Relaxed crystal structures

CaH2P2O7 (C2/c), relaxed in r2SCAN+rVV10:
{"group": "C2/c", "cell": {"a": 7.321, "b": 8.071, "c": 9.704, "beta": 101.41}, "sites": [["Ca", "4a", 0, 0, 0], ["H", "8f", 0.2133, 0.2919, 0.1503], ["P", "8f", 0.1633, 0.3878, 0.6892], ["O", "4e", 0, 0.5213, 0.25], ["O", "8f", 0.0882, 0.2434, 0.6016], ["O", "8f", 0.1937, 0.1714, 0.1747], ["O", "8f", 0.2441, 0.0241, 0.8773]]}

CsPbPS4 (Pnma), relaxed in r2SCAN+rVV10:
{"group": "Pnma", "cell": {"a": 17.941, "b": 6.77, "c": 6.357}, "sites": [["Cs", "4c", 0.2066, 0.25, 0.0453], ["Pb", "4c", 0.484, 0.25, 0.7907], ["P", "4c", 0.4057, 0.25, 0.2815], ["S", "4c", 0.0181, 0.25, 0.1544], ["S", "4c", 0.3439, 0.25, 0.5492], ["S", "8d", 0.1169, 0.5055, 0.6028]]}

Ba3(BO3)P (P63/mmc), relaxed in r2SCAN+rVV10:
{"group": "P6_3/mmc", "cell": {"a": 5.494, "c": 13.488}, "sites": [["Ba", "2b", 0, 0, 0.25], ["Ba", "4f", "1/3", "2/3", 0.5981], ["B", "2c", "1/3", "2/3", 0.25], ["P", "2a", 0, 0, 0], ["O", "6h", 0.479, 0.958, 0.25]]}

Zr2O(PO4)2 (Cmce), relaxed in r2SCAN+rVV10:
{"group": "Cmce", "cell": {"a": 6.645, "b": 8.689, "c": 11.907}, "sites": [["Zr", "8f", 0, 0.206, 0.0623], ["P", "8f", 0, 0.1069, 0.353], ["O", "4a", 0, 0, 0], ["O", "8f", 0, 0.0633, 0.6226], ["O", "8f", 0, 0.1378, 0.2285], ["O", "16g", 0.1757, 0.1909, 0.4146]]}

CaH4P2O8 (P-1), relaxed in r2SCAN+rVV10:
{"group": "P-1", "cell": {"a": 5.539, "b": 7.448, "c": 8.125, "alpha": 109.38, "beta": 109.46, "gamma": 93.38}, "sites": [["Ca", "2i", 0.1858, 0.8121, 0.4176], ["H", "1a", 0, 0, 0], ["H", "1h", 0.5, 0.5, 0.5], ["H", "2i", 0.1453, 0.6162, 0.7664], ["H", "2i", 0.2346, 0.4817, 0.0082], ["H", "2i", 0.4135, 0.1766, 0.0659], ["P", "2i", 0.1706, 0.2363, 0.3101], ["P", "2i", 0.4874, 0.243, 0.8433], ["O", "2i", 0.0355, 0.4215, 0.3242], ["O", "2i", 0.0387, 0.1007, 0.3701], ["O", "2i", 0.157, 0.143, 0.1069], ["O", "2i", 0.2375, 0.3215, 0.8133], ["O", "2i", 0.2733, 0.6026, 0.1221], ["O", "2i", 0.4313, 0.7889, 0.9636], ["O", "2i", 0.4564, 0.3276, 0.441], ["O", "2i", 0.4923, 0.0711, 0.6832]]}

KPbPS4 (Pnma), relaxed in r2SCAN+rVV10:
{"group": "Pnma", "cell": {"a": 16.575, "b": 6.608, "c": 6.529}, "sites": [["K", "4c", 0.2113, 0.25, -0.0198], ["Pb", "4c", 0.4779, 0.25, 0.7836], ["P", "4c", 0.4024, 0.25, 0.28], ["S", "4c", 0.0235, 0.25, 0.1483], ["S", "4c", 0.3309, 0.25, 0.5333], ["S", "8d", 0.1221, 0.5026, 0.6031]]}

Cs2SrP2O7 (C2/c), relaxed in r2SCAN+rVV10:
{"group": "C2/c", "cell": {"a": 10.52, "b": 6.044, "c": 13.398, "beta": 106.63}, "sites": [["Cs", "8f", 0.1452, 0.2755, 0.6684], ["Sr", "4c", 0.25, 0.25, 0], ["P", "8f", 0.0348, 0.2302, 0.3679], ["O", "4e", 0, 0.3311, 0.25], ["O", "8f", 0.099, 0.2063, 0.1105], ["O", "8f", 0.1055, 0.0104, 0.3685], ["O", "8f", 0.1212, 0.4118, 0.4308]]}

K3Cu3P2 (R-3m), relaxed in r2SCAN+rVV10:
{"group": "R-3m", "cell": {"a": 5.614, "c": 19.853}, "sites": [["K", "3a", 0, 0, 0], ["K", "6c", 0, 0, 0.4084], ["Cu", "9d", 0.5, 0, 0.5], ["P", "6c", 0, 0, 0.244]]}

PrPS (Pnma), relaxed in r2SCAN+rVV10:
{"group": "Pnma", "cell": {"a": 5.612, "b": 5.541, "c": 17.242}, "sites": [["Pr", "4c", 0.0186, 0.25, 0.1369], ["Pr", "4c", 0.4813, 0.25, 0.8518], ["P", "8d", 0.1939, 0.0458, 0.5027], ["S", "4c", 0.0173, 0.25, 0.3104], ["S", "4c", 0.4854, 0.25, 0.6823]]}

YPS (Pnma), relaxed in r2SCAN+rVV10:
{"group": "Pnma", "cell": {"a": 5.356, "b": 5.317, "c": 16.681}, "sites": [["Y", "4c", 0.0134, 0.25, 0.1468], ["Y", "4c", 0.4847, 0.25, 0.8621], ["P", "8d", 0.2056, 0.5377, 0.9973], ["S", "4c", 0.01, 0.25, 0.3161], ["S", "4c", 0.4859, 0.25, 0.6889]]}

NaSr2AlP3 (C2/m), relaxed in r2SCAN+rVV10:
{"group": "C2/m", "cell": {"a": 13.369, "b": 9.041, "c": 11.491, "beta": 106.93}, "sites": [["Na", "4g", 0, 0.197, 0], ["Na", "4i", 0.1472, 0, 0.2351], ["Sr", "4e", 0.25, 0.25, 0], ["Sr", "4f", 0.25, 0.25, 0.5], ["Sr", "8j", 0.0297, 0.2774, 0.6859], ["Al", "4i", 0.1973, 0, 0.7325], ["Al", "4i", 0.4095, 0, 0.8827], ["P", "4i", 0.087, 0, 0.5117], ["P", "4i", 0.0893, 0, 0.862], ["P", "4i", 0.4101, 0, 0.0947], ["P", "4i", 0.4122, 0, 0.4869], ["P", "8j", 0.1837, 0.2953, 0.2281]]}

Mg3Ga2P4 (C2/c), relaxed in r2SCAN+rVV10:
{"group": "C2/c", "cell": {"a": 12.421, "b": 8.452, "c": 6.833, "beta": 91.09}, "sites": [["Mg", "4e", 0, 0.0988, 0.25], ["Mg", "8f", 0.1358, 0.3811, 1.068], ["Ga", "8f", 0.1945, 0.1216, 0.5977], ["P", "8f", 0.1127, 0.341, 0.4371], ["P", "8f", 0.1343, 0.1038, 0.9231]]}
